Relaxed surfaces of N10Zr10O (P1)

Miller indices refer to the conventional cell with roughly a = 5.6 Å, b = 5.6 Å, c = 29.1 Å, alpha = 91.8°, beta = 86.3°, gamma = 120.0°. A slab's termination, or an adsorbate's site, needn't be the most stable one. Unless it was free, the lattice is the bulk crystal's, which may come from another functional.

A (2-11) slab (120 N, 12 O and 120 Zr atoms), relaxed in r2SCAN with the first 120 atoms held:
252
Lattice="9.6314 0 0 4.8139 29.0998 0 0 0 28.6873" pbc="T T F"
Zr 4.815 16.62 11.746
Zr 8.024 16.62 11.746
Zr 11.235 16.621 11.747
N 4.813 20.597 11.873
N 8.025 20.597 11.874
N 11.235 20.598 11.873
N 4.813 23.439 11.966
N 8.026 23.439 11.964
N 11.234 23.439 11.963
O 6.581 2.225 12.127
O 9.476 2.225 12.121
Zr 4.871 27.419 12.068
Zr 7.978 27.419 12.052
Zr 11.226 27.416 12.149
N 3.223 7.248 12.271
O 3.206 2.216 12.397
N 6.323 7.242 12.415
N 9.713 7.242 12.438
Zr 3.207 11.183 12.496
Zr 6.417 11.183 12.506
Zr 9.635 11.183 12.501
N 3.21 15.17 12.628
N 6.419 15.171 12.627
N 9.63 15.171 12.628
N 3.21 18.012 12.718
N 6.42 18.012 12.717
N 9.63 18.012 12.717
Zr 9.625 21.988 12.843
Zr 12.845 21.988 12.842
Zr 6.42 21.988 12.85
N 6.419 25.953 12.978
N 9.624 25.954 12.967
N 12.847 25.954 12.967
N 9.585 28.777 12.98
N 1.547 4.558 13.058
N 6.373 28.771 13.14
N 12.933 28.774 13.061
N 4.982 4.551 13.245
N 7.917 4.548 13.347
Zr 4.78 8.481 13.339
Zr 8.045 8.482 13.313
Zr 1.619 8.48 13.373
Zr 4.814 13.872 13.514
Zr 8.025 13.871 13.513
Zr 11.235 13.87 13.515
Zr 4.815 19.266 13.685
Zr 8.024 19.264 13.685
Zr 11.235 19.273 13.684
Zr 11.235 24.629 13.856
Zr 4.814 24.689 13.858
Zr 8.025 24.692 13.858
Zr 3.211 0.72 14.021
Zr 9.632 0.873 14.026
Zr 6.421 2.945 14.092
Zr 3.21 3.881 14.123
Zr 9.631 5.541 14.175
Zr 6.421 5.912 14.188
N 3.209 9.732 14.309
N 6.42 9.718 14.309
N 9.63 9.715 14.309
N 3.209 12.556 14.4
N 6.419 12.552 14.4
N 9.63 12.553 14.4
Zr 3.208 16.532 14.525
Zr 6.42 16.532 14.526
Zr 9.631 16.532 14.525
N 6.42 20.51 14.652
N 9.629 20.508 14.652
N 12.841 20.508 14.653
N 6.418 23.351 14.742
N 9.629 23.35 14.745
N 12.842 23.35 14.743
Zr 9.686 27.33 14.847
Zr 12.793 27.331 14.831
O 1.765 2.137 14.906
O 4.66 2.137 14.9
Zr 6.41 27.327 14.928
N 8.039 7.159 15.05
O 8.022 2.127 15.176
N 1.507 7.154 15.194
N 4.897 7.154 15.217
Zr 4.819 11.095 15.28
Zr 8.022 11.095 15.275
Zr 11.233 11.094 15.285
N 4.814 15.082 15.407
N 8.026 15.082 15.407
N 11.235 15.082 15.406
N 4.814 17.924 15.496
N 8.025 17.924 15.497
N 11.235 17.924 15.496
Zr 4.809 21.9 15.622
Zr 8.029 21.9 15.621
Zr 11.236 21.899 15.629
N 4.808 25.865 15.746
N 8.031 25.865 15.746
N 6.362 4.47 15.837
N 11.235 25.865 15.757
N 4.769 28.688 15.759
N 8.118 28.685 15.84
N 11.189 28.682 15.919
N 9.798 4.463 16.024
N 3.101 4.46 16.126
Zr 3.23 8.394 16.092
Zr 9.596 8.393 16.118
Zr 6.434 8.392 16.152
Zr 3.209 13.783 16.292
Zr 6.42 13.782 16.294
Zr 9.63 13.783 16.293
Zr 3.208 19.175 16.464
Zr 6.42 19.185 16.463
Zr 9.631 19.177 16.465
Zr 6.419 24.541 16.635
Zr 9.63 24.6 16.637
Zr 12.84 24.603 16.637
Zr 8.026 0.632 16.8
Zr 4.817 0.784 16.805
Zr 1.606 2.857 16.871
Zr 8.026 3.792 16.902
Zr 4.816 5.452 16.955
Zr 1.605 5.824 16.967
N 1.528 0.02 7.831
N 1.553 4.409 7.786
N 5.059 4.679 7.904
N 7.896 4.82 7.969
Zr 3.406 0.632 8.337
Zr 6.499 3.398 8.569
Zr 9.789 5.488 8.615
Zr 6.454 6.209 8.635
Zr 3.276 3.965 8.701
Zr 0.364 1.326 8.829
O 4.705 2.131 9.165
Zr 3.209 16.711 9.181
Zr 6.42 16.709 9.181
Zr 9.631 16.709 9.181
N 7.917 7.621 9.44
Zr 9.685 27.361 9.447
Zr 6.422 27.529 9.429
Zr 12.744 27.35 9.481
O 1.966 2.158 9.622
O 8.093 2.219 9.589
N 1.457 7.296 9.75
N 4.905 7.318 9.799
N 4.815 15.252 9.825
N 8.024 15.251 9.824
N 11.235 15.253 9.825
N 4.814 18.121 9.928
N 8.025 18.12 9.928
N 11.235 18.122 9.929
N 4.808 26.021 10.123
N 8.016 25.983 10.144
N 11.273 25.94 10.177
N 14.377 28.858 10.164
N 6.431 4.734 10.306
N 8.112 28.817 10.258
N 11.185 28.796 10.307
N 9.824 4.581 10.523
Zr 3.219 8.462 10.548
Zr 9.544 8.447 10.575
N 3.131 4.621 10.661
Zr 6.414 8.505 10.701
Zr 3.208 14.03 10.799
Zr 6.42 14.026 10.799
Zr 9.631 14.029 10.8
Zr 3.209 19.291 10.976
Zr 6.419 19.291 10.976
Zr 9.63 19.29 10.976
Zr 6.43 24.805 11.144
Zr 9.636 24.812 11.147
Zr 7.968 0.808 11.231
Zr 4.796 0.933 11.193
Zr 12.85 24.791 11.16
Zr 8.055 3.963 11.392
Zr 4.833 5.635 11.39
Zr 1.617 5.982 11.409
Zr 1.61 3.067 11.472
N 4.772 9.779 11.52
N 11.228 9.76 11.531
N 8.031 9.8 11.563
N 4.815 12.687 11.636
N 8.023 12.689 11.641
N 11.235 12.688 11.632
N 1.611 9.624 17.117
N 4.81 9.599 17.132
N 8.029 9.606 17.153
N 4.817 12.46 17.199
N 8.026 12.464 17.201
N 11.234 12.464 17.205
O 6.607 2.1 17.379
Zr 4.815 16.428 17.395
Zr 8.025 16.43 17.396
Zr 11.236 16.43 17.396
N 4.81 20.405 17.458
N 8.03 20.406 17.458
N 11.236 20.405 17.461
N 11.235 23.243 17.549
O 3.176 1.967 17.57
O 9.381 2.288 17.573
N 4.811 23.241 17.551
N 8.031 23.251 17.553
Zr 4.741 27.104 17.68
Zr 8.116 27.19 17.652
Zr 11.215 27.27 17.805
N 3.219 6.974 17.965
N 6.332 7.069 17.984
N 9.732 7.132 17.978
Zr 3.217 11.015 18.047
Zr 9.626 11.002 18.049
Zr 6.424 10.987 18.051
N 3.212 14.959 18.214
N 6.421 14.956 18.216
N 9.628 14.957 18.215
N 3.211 17.853 18.288
N 6.42 17.854 18.29
N 9.63 17.853 18.289
N 12.919 28.381 18.328
N 9.586 28.467 18.294
Zr 6.422 21.785 18.391
Zr 9.628 21.793 18.386
Zr 12.844 21.79 18.385
N 12.857 25.642 18.569
N 9.619 25.667 18.564
N 6.425 25.813 18.631
Zr 8.024 8.252 18.824
Zr 4.809 8.307 18.861
Zr 1.616 8.393 18.872
Zr 4.816 13.599 19.016
Zr 8.026 13.598 19.016
Zr 11.237 13.602 19.022
Zr 4.816 19.143 19.194
Zr 8.025 19.145 19.195
Zr 11.235 19.146 19.199
Zr 4.834 24.391 19.369
Zr 8.007 24.411 19.364
Zr 11.239 24.356 19.372
N 3.223 9.537 19.921
N 6.424 9.501 19.888
N 9.624 9.511 19.891
N 3.213 12.379 19.991
N 6.426 12.361 19.983
N 9.626 12.369 19.986
N 9.632 20.295 20.247
N 12.841 20.294 20.246
N 6.421 20.293 20.252
N 6.425 23.134 20.346
N 9.625 23.142 20.332
N 12.847 23.138 20.336
Zr 4.816 10.918 20.632
Zr 8.03 10.897 20.619
Zr 11.24 10.939 20.64
Zr 4.812 21.698 20.973
Zr 8.032 21.702 20.973
Zr 11.236 21.685 20.981

A (113) slab (120 N, 12 O and 120 Zr atoms), relaxed in r2SCAN with the first 107 atoms held:
252
Lattice="9.6317 0 0 3.2092 30.0155 0 0 0 28.1798" pbc="T T F"
N 6.529 2.471 11.677
N 9.464 2.445 11.774
O 4.818 29.982 11.941
N 3.269 2.399 11.956
N 1.604 7.718 12.191
N 4.814 7.701 12.187
N 8.025 7.704 12.188
N 3.21 18.854 12.161
N 6.42 18.852 12.161
N 9.63 18.852 12.16
O 8.181 29.914 12.209
O 11.076 29.915 12.202
N 3.21 13.162 12.623
N 6.419 13.162 12.622
N 9.631 13.162 12.622
N 4.808 24.302 12.597
N 8.031 24.302 12.597
N 11.236 24.305 12.587
Zr 3.195 6.255 12.743
Zr 4.814 17.388 12.743
Zr 8.025 17.39 12.745
Zr 11.237 17.397 12.746
Zr 9.631 28.309 12.659
Zr 3.21 28.457 12.697
Zr 6.401 6.241 12.8
Zr 9.665 6.247 12.776
N 1.603 10.455 12.889
N 4.814 10.453 12.889
N 8.024 10.452 12.888
N 3.21 21.608 12.862
N 6.42 21.607 12.864
N 9.628 21.607 12.863
Zr 3.211 0.451 13.209
N 11.283 27.057 13.214
N 4.732 4.806 13.295
N 8.122 4.801 13.319
N 3.21 15.917 13.326
N 6.42 15.918 13.324
N 9.631 15.917 13.325
N 4.723 27.037 13.291
Zr 6.421 1.358 13.44
N 8.072 27.018 13.369
N 1.591 4.765 13.458
Zr 6.43 25.48 13.788
Zr 9.631 2.967 13.85
Zr 3.21 3.327 13.942
Zr 1.604 14.31 13.871
Zr 4.816 14.31 13.872
Zr 8.025 14.311 13.872
Zr 3.154 25.46 13.867
Zr 9.678 25.456 13.883
Zr 3.209 11.474 14.105
Zr 6.419 11.472 14.105
Zr 9.631 11.473 14.105
Zr 8.025 22.648 14.084
Zr 11.235 22.59 14.07
Zr 4.814 22.65 14.085
Zr 1.606 8.608 14.335
Zr 4.809 8.609 14.332
Zr 8.028 8.61 14.327
Zr 3.214 19.771 14.31
Zr 6.419 19.773 14.303
Zr 9.626 19.771 14.311
N 1.713 1.784 14.371
N 4.648 1.759 14.468
O 9.633 29.295 14.636
N 8.085 1.712 14.65
N 3.209 7.017 14.882
N 6.42 7.031 14.885
N 9.63 7.014 14.881
N 4.814 18.165 14.854
N 8.026 18.167 14.855
N 11.235 18.165 14.855
O 3.365 29.227 14.903
O 6.26 29.228 14.896
N 1.603 12.475 15.317
N 4.815 12.476 15.316
N 8.026 12.475 15.317
N 3.216 23.615 15.292
N 6.42 23.618 15.281
N 9.624 23.615 15.291
Zr 8.011 5.568 15.437
Zr 3.21 16.703 15.439
Zr 6.421 16.71 15.44
Zr 9.63 16.702 15.437
Zr 4.815 27.622 15.353
Zr 8.026 27.77 15.391
Zr 1.585 5.554 15.494
Zr 4.849 5.56 15.47
N 3.209 9.765 15.582
N 6.419 9.769 15.583
N 9.63 9.766 15.583
N 4.812 20.92 15.557
N 8.026 20.921 15.556
N 11.236 20.92 15.559
N 6.467 26.37 15.908
Zr 11.236 29.779 15.903
N 3.307 4.114 16.013
N 9.547 4.119 15.989
N 4.815 15.231 16.019
N 8.026 15.23 16.02
N 11.236 15.231 16.019
N 9.539 26.35 15.985
Zr 1.605 0.671 16.134
N 3.256 26.331 16.063
N 6.407 4.078 16.152
Zr 11.246 24.793 16.482
N 1.605 11.63 7.831
N 4.814 11.649 7.821
N 8.023 11.655 7.817
Zr 3.206 12.639 8.691
Zr 9.634 12.642 8.69
Zr 6.417 12.656 8.689
Zr 4.822 9.957 9.045
Zr 8.018 9.969 9.043
Zr 1.603 9.937 9.069
Zr 3.21 21.066 9.12
Zr 6.419 21.052 9.112
Zr 9.629 21.068 9.121
N 3.204 8.38 9.421
N 6.413 8.414 9.377
N 9.64 8.384 9.425
N 4.813 19.526 9.425
N 8.025 19.525 9.425
N 11.235 19.53 9.428
O 6.386 0.39 9.516
O 3.038 0.456 9.701
O 0.184 0.672 9.685
N 1.603 13.806 9.924
N 4.815 13.809 9.923
N 8.024 13.81 9.923
Zr 4.841 28.973 10.015
Zr 4.831 6.996 10.147
Zr 8.011 7.046 10.148
Zr 3.21 18.153 10.128
Zr 6.42 18.153 10.128
Zr 9.63 18.151 10.128
N 4.81 22.268 10.147
N 8.028 22.262 10.145
N 11.233 22.265 10.143
Zr 1.603 6.918 10.175
N 3.208 11.12 10.191
N 6.419 11.131 10.191
N 9.631 11.124 10.192
Zr 8.046 29.286 10.204
N 6.396 27.664 10.405
Zr 7.96 0.989 10.559
N 9.522 5.587 10.645
N 4.813 16.639 10.627
N 8.026 16.639 10.627
N 11.236 16.639 10.626
N 3.324 5.539 10.654
N 6.416 5.455 10.65
N 3.305 27.683 10.729
N 9.411 27.687 10.656
Zr 1.586 1.852 10.881
Zr 3.209 15.015 11.08
Zr 6.42 15.017 11.083
Zr 9.63 15.015 11.081
Zr 11.226 26.254 11.126
Zr 3.195 23.335 11.306
Zr 6.423 23.273 11.3
Zr 9.63 23.348 11.303
Zr 4.851 26.173 11.292
Zr 7.948 26.204 11.253
Zr 4.811 3.882 11.382
Zr 8.033 4.079 11.369
Zr 1.602 12.184 11.433
Zr 4.816 12.177 11.428
Zr 8.024 12.176 11.426
Zr 4.81 20.467 11.648
Zr 8.03 20.466 11.648
Zr 11.234 20.468 11.642
Zr 3.208 9.309 11.659
Zr 6.417 9.328 11.671
Zr 9.632 9.317 11.662
Zr 3.21 13.612 16.53
Zr 6.421 13.61 16.53
Zr 9.63 13.612 16.53
Zr 4.877 24.765 16.533
Zr 7.959 24.755 16.52
Zr 4.829 2.28 16.563
Zr 8.038 2.619 16.626
Zr 6.42 21.885 16.746
Zr 3.207 21.942 16.759
Zr 9.633 21.938 16.757
Zr 3.222 7.837 16.937
Zr 6.429 7.815 16.945
Zr 9.624 7.825 16.945
Zr 1.603 10.783 16.862
Zr 4.819 10.786 16.863
Zr 8.025 10.777 16.865
N 6.54 1.112 16.982
N 9.456 1.06 17.105
Zr 4.809 19.065 17.101
Zr 8.032 19.063 17.098
Zr 11.235 19.063 17.088
N 3.259 1.101 17.337
O 4.746 28.577 17.303
O 8.148 28.432 17.536
N 4.834 6.33 17.627
N 8.04 6.343 17.614
N 1.622 6.375 17.595
N 3.21 17.438 17.558
N 6.419 17.442 17.568
N 9.631 17.437 17.557
O 11.014 28.557 17.696
Zr 3.205 4.826 18.012
N 3.209 11.803 18.029
N 6.421 11.803 18.031
N 9.631 11.803 18.03
N 4.813 22.941 17.994
N 8.027 22.923 17.992
N 11.237 22.924 17.984
Zr 9.555 26.923 17.977
Zr 3.27 27.05 18.008
Zr 6.417 4.768 18.149
Zr 9.712 4.794 18.109
Zr 4.815 15.933 18.052
Zr 8.025 15.934 18.053
Zr 11.237 15.932 18.052
N 3.208 20.27 18.242
N 9.633 20.266 18.237
N 6.417 20.29 18.261
N 4.743 3.431 18.538
N 8.161 3.494 18.552
Zr 6.446 29.328 18.599
N 3.21 14.553 18.741
N 6.42 14.553 18.739
N 9.63 14.553 18.74
N 4.677 25.625 18.722
N 11.262 25.706 18.694
Zr 6.546 0.163 18.842
N 8.138 25.535 18.765
N 1.672 3.572 18.975
Zr 1.605 13.006 19.056
Zr 4.814 13.007 19.056
Zr 8.026 13.004 19.055
Zr 3.171 24.103 19.13
Zr 9.672 24.07 19.143
Zr 6.417 24.256 19.107
Zr 9.638 1.58 19.187
Zr 3.25 2.024 19.38
Zr 11.242 21.388 19.487
Zr 4.833 21.467 19.504
Zr 8 21.454 19.504
N 1.797 0.536 19.564
N 4.622 0.364 19.666
N 8.067 0.689 19.933
N 6.42 22.505 20.337
N 3.202 22.42 20.36
N 9.636 22.395 20.363

A (-212) slab (120 N, 12 O and 120 Zr atoms), relaxed in r2SCAN with the first 107 atoms held:
252
Lattice="9.6314 0 0 -0.0019 30.0154 0 0 0 28.1814" pbc="T T F"
Zr 1.594 28.914 11.697
Zr 8.026 4.792 12.047
N 3.223 8.2 12.027
N 9.586 0.437 12.117
N 3.304 0.456 12.195
N 0.082 8.241 12.19
N 6.323 8.234 12.167
N 1.604 19.352 12.16
N 4.814 19.352 12.16
N 8.026 19.352 12.161
N 6.375 0.476 12.273
Zr 1.606 3.885 12.277
N -0.001 13.888 12.599
N 3.209 13.89 12.598
N 6.419 13.887 12.599
N 1.603 25.042 12.622
N 4.813 25.042 12.625
N 8.026 25.042 12.624
Zr 1.619 9.69 12.743
Zr 4.781 9.681 12.71
Zr 8.045 9.675 12.686
Zr -0.001 20.825 12.742
Zr 3.209 20.823 12.743
Zr 6.42 20.831 12.739
Zr 8.027 1.728 12.827
Zr 4.817 1.876 12.79
N 1.604 16.597 12.863
N 4.814 16.597 12.864
N 8.026 16.596 12.863
N 3.215 27.737 12.889
N 6.419 27.739 12.899
N 9.624 27.737 12.889
O 6.581 3.335 13.284
O 9.476 3.333 13.279
N -0.001 11.135 13.3
N 6.42 11.139 13.299
N 3.209 11.153 13.295
N 1.604 22.288 13.325
N 4.813 22.286 13.326
N 8.025 22.287 13.326
O 3.207 3.401 13.546
N 1.547 5.834 13.53
N 4.982 5.88 13.712
N 7.917 5.905 13.811
Zr 4.819 12.731 13.849
Zr 8.022 12.73 13.845
Zr 1.602 12.732 13.854
Zr 3.213 23.892 13.87
Zr 6.42 23.894 13.878
Zr 9.625 23.893 13.871
Zr -0.002 15.595 14.076
Zr 3.209 15.595 14.075
Zr 6.42 15.594 14.077
Zr 1.604 26.711 14.111
Zr 4.814 26.769 14.096
Zr 8.025 26.772 14.095
Zr 6.421 7.449 14.239
Zr 0 7.089 14.331
Zr 1.604 18.432 14.309
Zr 4.815 18.431 14.308
Zr 8.024 18.431 14.308
Zr 0.055 29.581 14.312
Zr 3.162 29.577 14.297
Zr 6.41 29.601 14.391
Zr 3.21 5.479 14.741
N 8.039 8.887 14.722
N 4.771 1.124 14.812
N 8.119 1.143 14.89
N 1.507 8.921 14.861
N 4.897 8.928 14.884
N -0.002 20.038 14.855
N 3.21 20.039 14.855
N 6.42 20.038 14.854
N 1.56 1.162 14.967
Zr 6.421 4.572 14.972
N 1.604 14.573 15.293
N 4.814 14.575 15.293
N 8.025 14.577 15.292
N -0.002 25.729 15.32
N 3.211 25.729 15.318
N 6.418 25.729 15.316
Zr 3.23 10.362 15.38
Zr 6.435 10.377 15.438
Zr 9.596 10.368 15.404
Zr 1.604 21.518 15.433
Zr 4.815 21.512 15.436
Zr 8.024 21.51 15.437
Zr 3.211 2.415 15.522
Zr 0.001 2.563 15.484
N -0.002 17.284 15.558
N 3.21 17.283 15.558
N 6.419 17.283 15.557
N 1.603 28.426 15.593
N 4.808 28.424 15.583
N 8.031 28.424 15.583
O 1.765 4.022 15.978
O 4.66 4.02 15.973
N 1.604 11.826 15.993
N 4.814 11.822 15.994
N 8.025 11.839 15.989
N -0.002 22.973 16.02
N 3.21 22.974 16.021
N 6.42 22.975 16.019
O 8.022 4.088 16.24
N 6.362 6.521 16.225
N 0.167 6.567 16.406
N 3.101 6.592 16.505
N 0.006 26.541 7.82
N 3.203 26.516 7.817
N 6.419 26.626 7.844
N 1.565 4.809 8.248
N 5.01 4.485 8.514
N 7.834 4.658 8.617
Zr 1.597 25.509 8.694
Zr 4.839 25.575 8.676
Zr 8.006 25.588 8.677
Zr 6.381 6.146 8.8
Zr 9.625 5.702 8.993
Zr 3.168 28.191 9.037
Zr 1.603 17.126 9.125
Zr 4.815 17.128 9.124
Zr 8.024 17.127 9.125
Zr 0.036 28.224 9.051
Zr 6.422 28.378 9.073
N 7.957 7.694 9.204
Zr 3.086 4.285 9.338
N -0.001 18.674 9.439
N 3.209 18.674 9.44
N 6.419 18.674 9.44
N 4.702 29.656 9.415
N 8.163 29.747 9.458
N 1.578 29.827 9.486
Zr 6.396 3.435 9.581
N 1.468 7.615 9.628
N 4.887 7.552 9.641
N 0 24.391 9.938
N 3.207 24.388 9.944
N 6.422 24.41 9.92
Zr 3.213 8.89 10.031
Zr 9.549 8.916 10.071
Zr 1.604 20.054 10.127
Zr 4.815 20.055 10.127
Zr 8.024 20.053 10.128
Zr 3.287 1.029 10.203
Zr 9.572 1.156 10.172
Zr 6.425 8.948 10.168
N 3.208 15.925 10.15
N 6.42 15.923 10.151
N 9.629 15.924 10.15
N 1.602 27.045 10.196
N 4.812 27.044 10.188
N 8.027 27.063 10.186
O 1.828 2.663 10.484
O 4.693 2.539 10.644
N 1.59 10.464 10.566
N 4.795 10.452 10.553
N 8.008 10.496 10.585
N -0.001 21.559 10.622
N 3.209 21.559 10.622
N 6.42 21.563 10.612
N 6.372 5.223 10.844
O 8.095 2.683 10.877
N 0.175 5.181 11.075
Zr 1.605 23.184 11.093
Zr 4.807 23.185 11.082
Zr 8.031 23.186 11.079
N 3.091 5.234 11.199
Zr 0.006 11.947 11.235
Zr 3.2 11.937 11.236
Zr 6.407 11.958 11.244
Zr 1.604 14.898 11.316
Zr 4.811 14.907 11.318
Zr 8.026 14.904 11.318
Zr 6.419 26.007 11.435
Zr 0.001 26.063 11.422
Zr 3.206 26.06 11.423
Zr 4.802 6.402 11.618
Zr 1.592 6.741 11.554
Zr 3.208 17.732 11.65
Zr 7.963 28.886 11.648
Zr 0 17.733 11.65
Zr 6.419 17.732 11.65
Zr 4.881 28.877 11.66
Zr 3.212 13.45 16.51
Zr 6.42 13.43 16.522
Zr 9.628 13.439 16.519
Zr 1.605 24.589 16.539
Zr 4.81 24.588 16.533
Zr 8.029 24.588 16.533
Zr 8.027 16.307 16.747
Zr 4.819 8.004 16.798
Zr 1.597 8.2 16.812
Zr 1.604 16.296 16.756
Zr 4.814 16.299 16.752
Zr 4.894 0.31 16.927
Zr 7.99 0.279 16.887
Zr 6.416 27.394 16.881
Zr 0.012 27.456 16.874
Zr 3.209 27.469 16.878
Zr 1.616 0.359 17.055
Zr 0 19.137 17.099
Zr 3.208 19.137 17.096
Zr 6.419 19.137 17.101
Zr 8.045 5.974 17.301
N 3.43 1.793 17.524
N 9.536 1.789 17.451
N 3.214 9.576 17.53
N 0.108 9.708 17.536
N 6.306 9.661 17.526
Zr 1.671 5.111 17.622
N 1.604 20.76 17.553
N 4.814 20.76 17.554
N 8.026 20.759 17.554
N 6.445 1.769 17.776
Zr 4.795 3.391 17.977
Zr 8.026 11.039 18.006
Zr 4.799 11.118 18.033
Zr 1.618 11.168 18.033
N 6.422 15.242 17.989
N 9.629 15.246 17.989
N 3.21 15.252 17.99
N 1.606 26.385 18.038
N 4.812 26.384 18.035
N 8.029 26.39 18.033
Zr -0.002 22.273 18.052
Zr 3.21 22.272 18.052
Zr 6.42 22.274 18.053
Zr 8 3.078 18.166
N 1.606 17.931 18.257
N 4.814 17.931 18.257
N 8.025 17.928 18.258
O 6.595 4.577 18.48
O 9.448 4.794 18.496
O 3.245 4.51 18.664
N 3.216 12.536 18.803
N 6.425 12.501 18.76
N 9.621 12.506 18.755
N 4.814 23.647 18.756
N 8.026 23.647 18.755
N 1.604 23.65 18.752
Zr 1.611 14.091 19.137
Zr 4.807 14.078 19.136
Zr 8.026 14.059 19.112
Zr -0.002 25.187 19.061
Zr 3.21 25.189 19.06
Zr 6.42 25.173 19.069
Zr 3.211 16.777 19.492
Zr 6.423 16.761 19.489
Zr 9.626 16.763 19.49
N 8.024 15.752 20.35
N 1.606 15.776 20.363
N 4.815 15.771 20.36
